Relaxed structures: Fm-3m Rh(111) on Pnma AlO2H(100)

10 cells of Rh(111) on 5 of AlO2H(100), with [21-3] along [02-1]; the film is strained by +0.7% and −1.6% in the plane and +0.4% along its normal. The learned potential PET-MAD placed the film on the substrate, for up to three pairs of terminations. DFT then relaxed up to 6 Å on each side of the interface, with the rest of the substrate held and the rest of the film rigid, and the same atoms of each slab alone.

The interface (Al40H40O80Rh60), relaxed in r2SCAN+rVV10:
220
Lattice="-5.6681 4.3595 0 -2.834 -8.719 0 0 0 44.8" pbc="T T F"
H -7.792 -2.831 6.82
H -4.958 -2.831 6.82
H -2.124 -2.831 6.82
H -4.958 1.529 6.82
H -2.124 1.529 6.82
O -7.793 -3.798 6.853
O -4.959 -3.798 6.853
O -2.124 -3.798 6.853
O -4.959 0.562 6.853
O -2.124 0.562 6.853
Al -6.376 -4.547 7.859
Al -3.542 -4.547 7.859
Al -6.376 -0.187 7.859
Al -3.542 -0.187 7.859
Al -0.708 -0.187 7.859
O -4.959 -5.68 8.268
O -2.125 -5.68 8.268
O -4.959 -1.32 8.268
O -2.125 -1.32 8.268
O -4.959 3.039 8.268
O -3.542 -7.822 9.3
O -6.376 -3.462 9.3
O -3.542 -3.462 9.3
O -6.376 0.897 9.3
O -3.542 0.897 9.3
Al -4.959 -6.742 9.77
Al -7.793 -2.383 9.77
Al -4.959 -2.383 9.77
Al -2.125 -2.383 9.77
Al -4.959 1.977 9.77
H -6.378 -4.732 10.304
H -3.544 -4.732 10.304
H -6.378 -0.372 10.304
H -3.544 -0.372 10.304
H -0.71 -0.372 10.304
O -6.376 -5.677 10.624
O -3.542 -5.677 10.624
O -6.376 -1.318 10.624
O -3.542 -1.318 10.624
O -0.708 -1.318 10.624
O -7.794 -3.047 11.643
O -4.96 -3.047 11.643
O -2.126 -3.047 11.643
O -4.96 1.313 11.643
O -2.126 1.313 11.643
H -7.794 -3.992 11.984
H -4.96 -3.992 11.984
H -2.126 -3.992 11.984
H -4.96 0.368 11.984
H -2.126 0.367 11.984
Al -3.542 -6.335 12.479
Al -6.377 -1.976 12.479
Al -3.542 -1.976 12.479
Al -0.709 -1.976 12.479
Al -3.543 2.384 12.479
O -4.96 -5.262 12.993
O -2.126 -5.262 12.993
O -4.96 -0.902 12.993
O -2.126 -0.902 12.993
O -4.96 3.457 12.993
O -3.542 -7.441 13.971
O -6.377 -3.082 13.971
O -3.542 -3.082 13.971
O -6.377 1.278 13.971
O -3.542 1.278 13.971
Al -7.794 -4.155 14.485
Al -4.96 -4.155 14.485
Al -2.126 -4.155 14.485
Al -4.96 0.204 14.485
Al -2.126 0.204 14.485
H -3.543 -6.172 14.979
H -6.377 -1.812 14.979
H -3.542 -1.812 14.979
H -0.709 -1.812 14.979
H -3.543 2.547 14.979
O -6.377 -5.227 15.321
O -3.543 -5.227 15.321
O -6.377 -0.867 15.321
O -3.542 -0.867 15.321
O -0.709 -0.867 15.321
O -7.794 -3.492 16.332
O -4.96 -3.492 16.332
O -2.126 -3.492 16.332
O -4.96 0.867 16.332
O -2.126 0.867 16.332
H -4.96 -6.907 16.673
H -7.794 -2.547 16.673
H -4.96 -2.547 16.673
H -2.126 -2.547 16.673
H -4.96 1.812 16.673
Al -6.377 -4.563 17.168
Al -3.542 -4.563 17.168
Al -6.377 -0.204 17.168
Al -3.542 -0.204 17.168
Al -0.709 -0.204 17.168
O -4.96 -5.637 17.682
O -2.126 -5.637 17.682
O -4.96 -1.278 17.682
O -2.126 -1.278 17.682
O -4.96 3.082 17.682
O -3.542 -7.817 18.659
O -6.377 -3.457 18.659
O -3.542 -3.457 18.659
O -6.377 0.902 18.659
O -3.542 0.902 18.659
Al -4.96 -6.743 19.173
Al -7.794 -2.384 19.173
Al -4.96 -2.384 19.173
Al -2.126 -2.384 19.173
Al -4.96 1.976 19.173
H -6.377 -4.727 19.668
H -3.542 -4.727 19.668
H -6.377 -0.367 19.668
H -3.542 -0.367 19.668
H -0.709 -0.367 19.668
O -6.377 -5.672 20.01
O -3.542 -5.672 20.01
O -6.377 -1.313 20.01
O -3.543 -1.313 20.01
O -0.709 -1.313 20.01
O -7.801 -3.045 21.028
O -4.954 -3.042 21.027
O -2.129 -3.043 21.022
O -4.958 1.313 21.022
O -2.123 1.315 21.032
H -7.789 -3.991 21.343
H -4.959 -3.992 21.334
H -2.123 -3.991 21.333
H -4.964 0.368 21.334
H -2.13 0.369 21.349
Al -3.541 -6.345 21.889
Al -6.378 -1.983 21.891
Al -3.547 -1.975 21.879
Al -0.711 -1.973 21.857
Al -3.539 2.378 21.892
O -4.954 -5.266 22.351
O -2.123 -5.262 22.358
O -4.962 -0.904 22.368
O -2.131 -0.905 22.361
O -4.963 3.448 22.356
O -6.382 -3.072 23.349
O -6.381 1.313 23.347
O -3.543 -7.436 23.401
O -3.545 -3.039 23.39
O -3.538 1.281 23.375
Al -7.789 -4.182 23.81
Al -4.965 -4.163 23.794
Al -2.138 -4.165 23.798
Al -4.958 0.205 23.799
Al -2.125 0.175 23.825
H -0.714 -1.694 24.471
H -3.553 -5.99 24.669
O -3.541 -5.014 24.714
H -3.567 -1.616 24.717
O -0.725 -0.743 24.741
O -6.368 -4.946 24.755
O -3.561 -0.64 24.808
O -6.374 -0.484 24.809
H -6.358 -5.893 24.983
H -6.382 -1.381 25.204
Rh -1.044 -1.322 27.165
Rh -3.612 -0.481 27.151
Rh -6.184 0.388 27.19
Rh -4.472 -7.426 27.251
Rh -2.504 -5.709 27.261
Rh -5.043 -4.827 27.265
Rh -7.582 -3.939 27.262
Rh -3.053 -3.09 27.252
Rh -5.591 -2.249 27.277
Rh -4.185 2.131 27.269
Rh -1.524 -2.802 29.341
Rh -2.953 -7.175 29.4
Rh -5.511 -6.3 29.409
Rh -3.526 -4.551 29.41
Rh -6.07 -3.689 29.423
Rh -4.083 -1.928 29.391
Rh -6.647 -1.066 29.395
Rh -2.107 -0.202 29.369
Rh -4.656 0.662 29.361
Rh -5.226 3.291 29.4
Rh -3.988 -6.027 31.566
Rh -6.538 -5.157 31.571
Rh -2.002 -4.278 31.565
Rh -4.553 -3.408 31.579
Rh -7.107 -2.536 31.573
Rh -2.565 -1.665 31.553
Rh -5.12 -0.792 31.555
Rh -0.587 0.075 31.566
Rh -3.142 0.943 31.564
Rh -5.693 1.819 31.56
Rh -2.473 -5.732 33.771
Rh -5.024 -4.86 33.771
Rh -7.575 -3.988 33.771
Rh -3.04 -3.116 33.771
Rh -5.591 -2.244 33.771
Rh -1.056 -1.372 33.771
Rh -3.607 -0.5 33.771
Rh -6.158 0.372 33.771
Rh -1.623 1.244 33.771
Rh -4.174 2.115 33.771
Rh -2.946 -7.202 35.938
Rh -5.497 -6.33 35.938
Rh -3.513 -4.586 35.938
Rh -6.064 -3.714 35.938
Rh -1.529 -2.842 35.938
Rh -4.08 -1.97 35.938
Rh -6.63 -1.098 35.938
Rh -2.096 -0.227 35.938
Rh -4.647 0.645 35.938
Rh -5.213 3.261 35.938
Rh -3.98 -6.046 38.084
Rh -6.531 -5.174 38.084
Rh -1.996 -4.302 38.084
Rh -4.547 -3.43 38.084
Rh -7.098 -2.558 38.084
Rh -2.563 -1.686 38.084
Rh -5.114 -0.814 38.084
Rh -0.579 0.057 38.084
Rh -3.13 0.929 38.084
Rh -5.681 1.801 38.084

The strained slab of Fm-3m Rh(111) alone (Rh60), relaxed in r2SCAN+rVV10:
60
Lattice="-5.6681 4.3595 0 -2.834 -8.719 0 0 0 24" pbc="T T F"
Rh -4.482 -7.448 6.583
Rh -2.501 -5.703 6.582
Rh -5.051 -4.832 6.582
Rh -7.601 -3.96 6.581
Rh -3.067 -3.088 6.582
Rh -5.618 -2.216 6.582
Rh -1.083 -1.344 6.582
Rh -3.633 -0.471 6.583
Rh -6.185 0.4 6.582
Rh -4.2 2.143 6.582
Rh -2.971 -7.17 8.728
Rh -5.521 -6.299 8.729
Rh -3.537 -4.555 8.728
Rh -6.089 -3.683 8.729
Rh -1.553 -2.811 8.728
Rh -4.104 -1.939 8.728
Rh -6.655 -1.068 8.728
Rh -2.121 -0.196 8.729
Rh -4.671 0.676 8.729
Rh -5.238 3.292 8.728
Rh -4.005 -6.019 10.899
Rh -6.556 -5.147 10.898
Rh -2.022 -4.277 10.898
Rh -4.573 -3.403 10.899
Rh -7.123 -2.531 10.899
Rh -2.589 -1.661 10.899
Rh -5.139 -0.788 10.898
Rh -0.605 0.084 10.898
Rh -3.155 0.956 10.899
Rh -5.707 1.828 10.898
Rh -2.489 -5.74 13.105
Rh -5.039 -4.868 13.105
Rh -7.59 -3.996 13.105
Rh -3.055 -3.124 13.105
Rh -5.606 -2.252 13.105
Rh -1.071 -1.38 13.105
Rh -3.622 -0.508 13.105
Rh -6.173 0.363 13.105
Rh -1.638 1.235 13.105
Rh -4.189 2.107 13.105
Rh -2.961 -7.21 15.272
Rh -5.512 -6.338 15.272
Rh -3.528 -4.594 15.272
Rh -6.079 -3.722 15.272
Rh -1.544 -2.85 15.272
Rh -4.095 -1.979 15.272
Rh -6.646 -1.107 15.272
Rh -2.111 -0.235 15.272
Rh -4.662 0.637 15.272
Rh -5.229 3.253 15.272
Rh -3.995 -6.054 17.419
Rh -6.546 -5.182 17.419
Rh -2.011 -4.31 17.419
Rh -4.562 -3.438 17.419
Rh -7.113 -2.566 17.419
Rh -2.578 -1.695 17.419
Rh -5.129 -0.823 17.419
Rh -0.594 0.049 17.419
Rh -3.145 0.921 17.419
Rh -5.696 1.793 17.419
